Relaxed structures: P6/mmm YB2(10-11) on Fm-3m HfC(100)

2 cells of YB2(10-11) on 3 of HfC(100), with [1-210] along [011]; the film is strained by +2.3% and −0.6% in the plane and −0.2% along its normal. The learned potential PET-MAD placed the film on the substrate, for up to three pairs of terminations. DFT then relaxed up to 6 Å on each side of the interface, with the rest of the substrate held and the rest of the film rigid, and the same atoms of each slab alone.

The interface (24 B, 15 C, 15 Hf and 12 Y atoms), relaxed in r2SCAN+rVV10:
66
Lattice="3.2753 0 0 0 9.826 0 0 0 38.4" pbc="T T F"
C 1.636 1.635 7.582
C 1.636 4.91 7.582
C 1.636 8.185 7.582
Hf 3.275 0 7.662
Hf 3.275 3.275 7.662
Hf 3.275 6.551 7.662
Hf 1.638 1.639 9.921
C 3.273 3.273 9.866
Hf 1.638 4.914 9.921
C 3.273 6.548 9.866
Hf 1.638 8.189 9.921
C 3.273 9.824 9.866
Hf 0 0 12.198
C 1.638 1.638 12.198
Hf 0 3.275 12.198
C 1.638 4.913 12.198
Hf 0 6.551 12.198
C 1.638 8.188 12.198
Hf 1.632 1.605 14.495
C 3.271 3.28 14.508
Hf 1.63 4.938 14.487
C 3.265 6.548 14.521
Hf 1.63 8.198 14.511
C 3.267 0 14.565
Hf 3.272 3.289 16.624
Hf 3.255 6.521 16.742
C 1.615 8.143 16.843
C 1.631 1.716 16.906
C 1.618 4.907 16.86
Hf 3.261 9.809 16.878
B 1.587 5.098 18.519
Y 3.162 2.352 19.347
Y 1.567 7.71 19.28
B 3.207 5.484 19.387
B 3.195 9.71 19.388
B 1.541 0.418 19.934
B 3.195 6.534 21.165
B 1.539 1.678 21.278
Y 1.551 4.393 21.419
Y 3.183 9.226 21.743
B 1.551 7.053 21.941
B 3.182 2.245 21.999
B 3.182 3.354 23.479
B 1.546 8.199 23.524
Y 1.546 1.144 23.875
Y 3.184 6.057 23.875
B 1.545 3.888 24.253
B 3.182 8.801 24.253
B 3.183 0.135 25.787
B 1.546 5.048 25.787
Y 3.184 2.881 26.165
Y 1.546 7.794 26.165
B 1.546 0.716 26.531
B 3.184 5.629 26.531
B 1.544 1.872 28.116
B 3.182 6.785 28.116
Y 1.546 4.636 28.404
Y 3.184 9.549 28.404
B 3.183 2.405 28.823
B 1.545 7.318 28.823
B 3.182 3.708 30.424
B 1.544 8.621 30.424
B 1.548 4.244 30.846
B 3.186 9.157 30.846
Y 1.545 1.54 30.86
Y 3.182 6.454 30.86

The strained slab of P6/mmm YB2(10-11) alone (24 B and 12 Y atoms), relaxed in r2SCAN+rVV10:
36
Lattice="3.2753 0 0 0 9.826 0 0 0 25.6" pbc="T T F"
Y 3.129 2.566 7
B 1.492 4.779 7.005
Y 1.491 7.479 7
B 3.129 9.692 7.006
B 1.492 0.397 7.461
B 3.129 5.309 7.46
B 1.491 1.659 8.999
B 3.129 6.572 9
Y 1.491 4.313 9.421
Y 3.129 9.226 9.421
B 3.129 2.181 9.729
B 1.492 7.094 9.729
B 3.129 3.324 11.29
B 1.491 8.237 11.29
Y 1.492 1.148 11.656
Y 3.13 6.061 11.656
B 1.491 3.892 12.034
B 3.128 8.805 12.034
B 3.129 0.139 13.568
B 1.491 5.052 13.568
Y 3.13 2.884 13.945
Y 1.492 7.797 13.945
B 1.492 0.719 14.312
B 3.13 5.632 14.312
B 1.49 1.875 15.897
B 3.128 6.788 15.897
Y 1.492 4.64 16.185
Y 3.129 9.553 16.185
B 3.128 2.409 16.604
B 1.491 7.322 16.604
B 3.128 3.712 18.205
B 1.49 8.625 18.205
Y 1.49 1.544 18.641
B 1.494 4.248 18.627
Y 3.128 6.457 18.641
B 3.131 9.161 18.627
